Relaxed point defects in PbSr3Mn4O10 (Pmn21)

Each is one defect in a periodic cell, named by the atoms that it adds and removes. Nearby atoms may have rearranged, and its site needn't be the most stable one. Unless it was free, the lattice is the bulk crystal's, which may come from another functional.

One interstitial O atom (Mn8O21Pb2Sr6), relaxed in r2SCAN+U with the lattice free:
37
Lattice="-7.6185 -0.0058 0.0036 -0.0082 -10.9107 0.0251 0.0056 10.8979 5.4892" pbc="T T T"
O -5.783 -8.185 0.037
O -5.793 -2.779 0.08
O -1.825 -2.791 0.078
O -5.734 0.087 0.055
O -1.894 0.173 0.088
Sr -3.806 -4.211 1.241
O -3.803 -6.936 1.281
Sr -7.616 -4.226 1.289
O -7.605 -6.901 1.432
Mn -5.7 -6.849 1.358
Mn -5.717 -1.407 1.42
Mn -1.898 -1.404 1.407
Mn -1.902 -6.805 1.45
Sr -3.848 1.315 1.484
Pb -7.485 1.381 1.518
O -3.835 -1.662 1.618
O -7.587 -1.609 1.697
O -5.665 -5.389 2.68
O -1.938 -5.182 2.662
O -5.664 2.702 2.768
O -1.953 2.776 2.842
O -1.974 -0.265 2.873
O -5.647 -0.085 2.887
O -7.577 6.995 3.898
Sr -7.536 4.098 4.046
O -3.823 6.934 4.038
Mn -1.899 1.338 4.129
O -7.605 1.421 4.141
Sr -3.856 4.131 4.05
Mn -5.708 6.807 4.14
Mn -1.885 6.805 4.137
Pb -3.786 -1.236 4.223
Mn -5.701 1.385 4.22
Sr -7.62 -1.262 4.305
O -3.804 1.461 4.294
O -1.85 5.168 5.399
O -5.736 5.337 5.501
